Relaxed crystal structures

CaP4O11 (P21/c), relaxed in r2SCAN+rVV10:
{"group": "P2_1/c", "cell": {"a": 8.48, "b": 12.6, "c": 12.012, "beta": 132.46}, "sites": [["Ca", "4e", 0.0065, 0.0254, 0.2357], ["P", "4e", 0.0032, 0.7148, 0.9103], ["P", "4e", 0.3462, 0.1548, 0.5992], ["P", "4e", 0.3486, 0.6684, 0.2286], ["P", "4e", 0.3598, 0.5056, 0.6674], ["O", "4e", 0.0052, 0.606, 0.8666], ["O", "4e", 0.0361, 0.1911, 0.1771], ["O", "4e", 0.1604, 0.2209, 0.562], ["O", "4e", 0.2267, 0.7372, 0.0827], ["O", "4e", 0.2167, 0.6093, 0.244], ["O", "4e", 0.2229, 0.5345, 0.6973], ["O", "4e", 0.2816, 0.0112, 0.0159], ["O", "4e", 0.2936, 0.089, 0.4784], ["O", "4e", 0.4484, 0.0945, 0.7492], ["O", "4e", 0.5045, 0.5998, 0.2302], ["O", "4e", 0.4898, 0.7455, 0.8576]]}

TiPO4 (Cmcm), relaxed in r2SCAN+rVV10:
{"group": "Cmcm", "cell": {"a": 5.344, "b": 7.902, "c": 6.233}, "sites": [["Ti", "4a", 0, 0, 0], ["P", "4c", 0, 0.3512, 0.25], ["O", "8f", 0, 0.2439, 0.0476], ["O", "8g", 0.2387, 0.4645, 0.25]]}

BaMo(PO4)2 (C2/m), relaxed in r2SCAN+rVV10:
{"group": "C2/m", "cell": {"a": 8.119, "b": 5.298, "c": 7.785, "beta": 95.42}, "sites": [["Ba", "2c", 0, 0, 0.5], ["Mo", "2a", 0, 0, 0], ["P", "4i", 0.3749, 0, 0.2104], ["O", "4i", 0.2397, 0, 0.0572], ["O", "4i", 0.3145, 0, 0.3881], ["O", "8j", 0.4821, 0.2384, 0.1904]]}

AlPO4 (C2/m), relaxed in r2SCAN+rVV10:
{"group": "C2/m", "cell": {"a": 9.253, "b": 5.349, "c": 7.117, "beta": 102.44}, "sites": [["Al", "4i", 0.3742, 0, 0.2341], ["P", "4i", 0.7056, 0, 0.2353], ["O", "4i", 0.337, 0, -0.016], ["O", "4i", 0.5655, 0, 0.3171], ["O", "8j", 0.2966, 0.2683, 0.3067]]}

FeAl4(PO4)5 (P-1), relaxed in r2SCAN+rVV10:
{"group": "P-1", "cell": {"a": 26.54, "b": 5.335, "c": 6.893, "alpha": 98.17, "beta": 94.6, "gamma": 119.67}, "sites": [["Fe", "2i", 0.0194, 0.2522, 0.2416], ["Al", "2i", 0.222, 0.2654, 0.256], ["Al", "2i", 0.4194, 0.2586, 0.2554], ["Al", "2i", 0.6172, 0.2516, 0.2547], ["Al", "2i", 0.8149, 0.248, 0.2544], ["P", "2i", 0.0499, 0.417, 0.744], ["P", "2i", 0.2475, 0.4059, 0.7398], ["P", "2i", 0.4453, 0.4019, 0.7394], ["P", "2i", 0.6429, 0.3943, 0.7387], ["P", "2i", 0.8396, 0.3851, 0.7378], ["O", "2i", 0.0142, 0.1563, 0.8447], ["O", "2i", 0.2135, 0.1307, 0.8278], ["O", "2i", 0.4113, 0.127, 0.8276], ["O", "2i", 0.6088, 0.1197, 0.827], ["O", "2i", 0.8048, 0.1117, 0.8268], ["O", "2i", 0.0395, 0.6663, 0.827], ["O", "2i", 0.2331, 0.6384, 0.8255], ["O", "2i", 0.4309, 0.6347, 0.8244], ["O", "2i", 0.6286, 0.6276, 0.8236], ["O", "2i", 0.8266, 0.6235, 0.8228], ["O", "2i", 0.0286, 0.3155, 0.5188], ["O", "2i", 0.2296, 0.3223, 0.5144], ["O", "2i", 0.4273, 0.3174, 0.514], ["O", "2i", 0.625, 0.3098, 0.5132], ["O", "2i", 0.8216, 0.3016, 0.5126], ["O", "2i", 0.095, 0.5053, 0.2043], ["O", "2i", 0.2914, 0.487, 0.2032], ["O", "2i", 0.489, 0.478, 0.2026], ["O", "2i", 0.6867, 0.4733, 0.2022], ["O", "2i", 0.8848, 0.4771, 0.2058]]}

MoP3S2 (P-3m1), relaxed in r2SCAN+rVV10:
{"group": "P-3m1", "cell": {"a": 3.218, "c": 26.186}, "sites": [["P", "2d", "1/3", "2/3", 0.0236], ["S", "2d", "2/3", "1/3", 0.1463], ["Mo", "2d", "1/3", "2/3", 0.2052], ["S", "2d", "2/3", "1/3", 0.2641], ["P", "2d", "1/3", "2/3", 0.3868], ["P", "2d", "2/3", "1/3", 0.4341]]}

MgMnP2S6 (C2), relaxed in r2SCAN+rVV10:
{"group": "C2", "cell": {"a": 6.053, "b": 10.484, "c": 6.803, "beta": 107.04}, "sites": [["Mn", "2a", 0, 0.3326, 0], ["Mg", "2a", 0, 0.6669, 0], ["P", "4c", 0.056, -0.0002, 0.1688], ["S", "4c", 0.7571, -0.0014, 0.248], ["S", "4c", 0.2426, 0.1626, 0.2495], ["S", "4c", 0.2461, 0.8382, 0.2494]]}

MnP9F2 (P-3m1), relaxed in r2SCAN+rVV10:
{"group": "P-3m1", "cell": {"a": 3.282, "c": 49.591}, "sites": [["P", "2d", "1/3", "2/3", 0.0123], ["P", "2d", "2/3", "1/3", 0.0813], ["P", "2d", "1/3", "2/3", 0.106], ["P", "2d", "2/3", "1/3", 0.1747], ["P", "2d", "1/3", "2/3", 0.1994], ["F", "2d", "2/3", "1/3", 0.2547], ["Mn", "2d", "1/3", "2/3", 0.2739], ["F", "2c", 0, 0, 0.293], ["P", "2d", "1/3", "2/3", 0.3475], ["P", "2d", "2/3", "1/3", 0.3721], ["P", "2d", "1/3", "2/3", 0.4408], ["P", "2d", "2/3", "1/3", 0.4655]]}

C3N (R-3m), relaxed in r2SCAN+rVV10:
{"group": "R-3m", "cell": {"a": 4.835, "c": 9.758}, "sites": [["N", "6c", 0, 0, 0.3336], ["C", "18h", 0.1667, 0.8333, 0.0003]]}

MoP3S2 (R-3m), relaxed in r2SCAN+rVV10:
{"group": "R-3m", "cell": {"a": 3.218, "c": 80.244}, "sites": [["P", "6c", 0, 0, 0.341], ["P", "6c", 0, 0, 0.0535], ["P", "6c", 0, 0, 0.7356], ["S", "6c", 0, 0, 0.1089], ["Mo", "6c", 0, 0, 0.7948], ["S", "6c", 0, 0, 0.1474]]}

P (R-3m), relaxed in r2SCAN+rVV10:
{"group": "R-3m", "cell": {"a": 3.461, "c": 9.13}, "sites": [["P", "6c", 0, 0, 0.2292]]}

MoP3S2 (P2/m), relaxed in r2SCAN+rVV10:
{"group": "P2/m", "cell": {"a": 5.281, "b": 3.225, "c": 28.5, "beta": 93.46}, "sites": [["P", "2m", 0.1196, 0, 0.0349], ["P", "2n", 0.4029, 0.5, 0.0351], ["P", "2n", 1.0817, 0.5, 0.152], ["P", "2m", 0.7983, 0, 0.1511], ["P", "2n", 0.3211, 0.5, 0.2217], ["P", "2m", 0.6045, 0, 0.2211], ["S", "2m", 0.1182, 0, 0.3349], ["S", "2n", 0.6193, 0.5, 0.3353], ["Mo", "2m", 0.8, 0, 0.3903], ["Mo", "2n", 0.2996, 0.5, 0.3901], ["S", "2m", 0.1549, 0, 0.4452], ["S", "2n", 0.6543, 0.5, 0.4453]]}
